Relaxed crystal structures

GdOs3B (P63/mmc), relaxed in r2SCAN:
{"group": "P6_3/mmc", "cell": {"a": 5.352, "c": 6.204}, "sites": [["Gd", "2b", 0, 0, 0.25], ["Os", "6g", 0.5, 0, 0], ["B", "2c", "1/3", "2/3", 0.25]]}

GdReN3 (P63/mmc), relaxed in r2SCAN:
{"group": "P6_3/mmc", "cell": {"a": 3.521, "c": 12.23}, "sites": [["Gd", "2a", 0, 0, 0], ["Re", "2c", "1/3", "2/3", 0.25], ["N", "2b", 0, 0, 0.25], ["N", "4f", "1/3", "2/3", 0.0969]]}

Gd2Ta3N5 (P63/mmc), relaxed in r2SCAN:
{"group": "P6_3/mmc", "cell": {"a": 3.123, "c": 28.213}, "sites": [["Gd", "4f", "2/3", "1/3", 0.1494], ["Ta", "4f", "1/3", "2/3", 0.0491], ["Ta", "2b", 0, 0, 0.25], ["N", "2a", 0, 0, 0], ["N", "4e", 0, 0, 0.0934], ["N", "4f", "1/3", "2/3", 0.2045]]}

GdReC2 (P63/mmc), relaxed in r2SCAN:
{"group": "P6_3/mmc", "cell": {"a": 3.164, "c": 11.326}, "sites": [["Gd", "2a", 0, 0, 0], ["Re", "2d", "1/3", "2/3", 0.75], ["C", "4f", "1/3", "2/3", 0.1453]]}

Gd2Nb3N5 (P63/mmc), relaxed in r2SCAN:
{"group": "P6_3/mmc", "cell": {"a": 3.143, "c": 28.116}, "sites": [["Gd", "4f", "2/3", "1/3", 0.1493], ["Nb", "4f", "1/3", "2/3", 0.049], ["Nb", "2b", 0, 0, 0.25], ["N", "2a", 0, 0, 0], ["N", "4e", 0, 0, 0.094], ["N", "4f", "1/3", "2/3", 0.204]]}

Gd2Ta3CN4 (P63/mmc), relaxed in r2SCAN:
{"group": "P6_3/mmc", "cell": {"a": 3.156, "c": 27.968}, "sites": [["Gd", "4f", "2/3", "1/3", 0.1489], ["Ta", "4f", "1/3", "2/3", 0.0471], ["Ta", "2b", 0, 0, 0.25], ["C", "2a", 0, 0, 0], ["N", "4e", 0, 0, 0.0941], ["N", "4f", "1/3", "2/3", 0.2044]]}
